Relaxed surfaces of VW (Cmmm)

Miller indices refer to the conventional cell with roughly a = 3.1 Å, b = 4.4 Å, c = 4.3 Å. A slab's termination, or an adsorbate's site, needn't be the most stable one. Unless it was free, the lattice is the bulk crystal's, which may come from another functional.

A (010) slab (4 V and 4 W atoms), relaxed in RPBE:
8
Lattice="3.113 0 0 0 4.3273 0 0 0 21.4491" pbc="T T F"
W 1.557 2.164 7.416
V 0 0 7.499
V 1.557 0 9.606
W 0 2.164 9.602
V 0 0 11.844
W 1.557 2.164 11.847
V 1.557 0 13.95
W 0 2.164 14.033

A (010) slab with N added as an adsorbate (1 N, 16 V and 16 W atoms), relaxed in RPBE with the first 16 atoms held:
33
Lattice="6.2261 4.3273 0 -6.2261 4.3273 0 0 0 21.4491" pbc="T T F"
V 0 0 6.249
W -1.557 2.164 6.166
W 1.557 2.164 6.166
V -3.113 4.327 6.249
V 0 4.327 6.249
V 3.113 4.327 6.249
W -1.557 6.491 6.166
W 1.557 6.491 6.166
W -3.113 2.164 8.352
W 0 2.164 8.352
W 3.113 2.164 8.352
V -4.67 4.327 8.356
V -1.557 4.327 8.356
V 1.557 4.327 8.356
V 4.67 4.327 8.356
W 0 6.491 8.352
W 1.557 2.148 10.608
W -1.557 2.179 10.608
V -3.113 4.327 10.589
V 0.052 4.327 10.567
V 3.113 4.327 10.634
V 6.174 4.327 10.567
W -1.557 6.475 10.608
W 1.557 6.506 10.608
V -4.931 4.327 12.735
V -1.295 4.327 12.735
V 1.625 4.327 12.75
V 4.601 4.327 12.75
W 0 2.164 12.789
W -3.113 2.257 12.781
W -3.113 6.398 12.781
W 0 6.491 12.789
N -3.113 4.327 13.284

A (010) slab with N added as an adsorbate (1 N, 16 V and 16 W atoms), relaxed in RPBE with the first 16 atoms held:
33
Lattice="6.2261 4.3273 0 -6.2261 4.3273 0 0 0 21.4491" pbc="T T F"
V 0 0 6.249
W -1.557 2.164 6.166
W 1.557 2.164 6.166
V -3.113 4.327 6.249
V 0 4.327 6.249
V 3.113 4.327 6.249
W -1.557 6.491 6.166
W 1.557 6.491 6.166
W -3.113 2.164 8.352
W 0 2.164 8.352
W 3.113 2.164 8.352
V -4.67 4.327 8.356
V -1.557 4.327 8.356
V 1.557 4.327 8.356
V 4.67 4.327 8.356
W 0 6.491 8.352
W 1.556 2.143 10.608
W -1.559 2.159 10.587
V -3.109 4.323 10.608
V -0.003 4.32 10.595
V 3.116 4.32 10.595
W -1.554 6.486 10.587
W 1.556 6.496 10.603
V -0.004 8.651 10.608
V -1.595 4.332 12.694
V 4.707 4.332 12.694
V 1.556 4.378 12.669
W 0.037 2.141 12.845
W 3.076 2.141 12.845
V -4.67 4.175 12.832
W -0.045 6.44 12.781
W 3.158 6.439 12.781
N 1.556 1.475 13.913

A (010) slab with O added as an adsorbate (1 O, 16 V and 16 W atoms), relaxed in RPBE with the first 16 atoms held:
33
Lattice="6.2261 4.3273 0 -6.2261 4.3273 0 0 0 21.4491" pbc="T T F"
V 0 0 6.249
W -1.557 2.164 6.166
W 1.557 2.164 6.166
V -3.113 4.327 6.249
V 0 4.327 6.249
V 3.113 4.327 6.249
W -1.557 6.491 6.166
W 1.557 6.491 6.166
W -3.113 2.164 8.352
W 0 2.164 8.352
W 3.113 2.164 8.352
V -4.67 4.327 8.356
V -1.557 4.327 8.356
V 1.557 4.327 8.356
V 4.67 4.327 8.356
W 0 6.491 8.352
W -1.557 2.169 10.605
W 1.557 2.159 10.605
V -3.113 4.327 10.581
V 0.025 4.327 10.584
V 3.113 4.327 10.617
V 6.201 4.327 10.584
W -1.557 6.486 10.605
W 1.557 6.496 10.605
V -4.687 4.327 12.733
V -1.539 4.327 12.733
V 1.576 4.327 12.712
V 4.65 4.327 12.712
W 0 2.164 12.771
W 3.113 2.172 12.8
W 0 6.491 12.771
W 3.113 6.483 12.8
O -3.113 4.327 13.835

A (010) slab with O added as an adsorbate (1 O, 16 V and 16 W atoms), relaxed in RPBE with the first 16 atoms held:
33
Lattice="6.2261 4.3273 0 -6.2261 4.3273 0 0 0 21.4491" pbc="T T F"
V 0 0 6.249
W -1.557 2.164 6.166
W 1.557 2.164 6.166
V -3.113 4.327 6.249
V 0 4.327 6.249
V 3.113 4.327 6.249
W -1.557 6.491 6.166
W 1.557 6.491 6.166
W -3.113 2.164 8.352
W 0 2.164 8.352
W 3.113 2.164 8.352
V -4.67 4.327 8.356
V -1.557 4.327 8.356
V 1.557 4.327 8.356
V 4.67 4.327 8.356
W 0 6.491 8.352
W -1.557 2.164 10.589
W 1.557 2.173 10.6
V -3.107 4.323 10.6
V -0.005 4.325 10.6
V 3.118 4.325 10.6
V 6.22 4.323 10.6
W -1.556 6.492 10.589
W 1.557 6.478 10.615
V -1.538 4.322 12.691
V 4.651 4.322 12.691
V -4.67 4.393 12.667
W -0.033 2.156 12.781
V 1.557 4.231 12.778
W -3.08 6.484 12.781
W 0.02 6.489 12.833
W 3.093 6.489 12.833
O 1.557 5.795 13.995
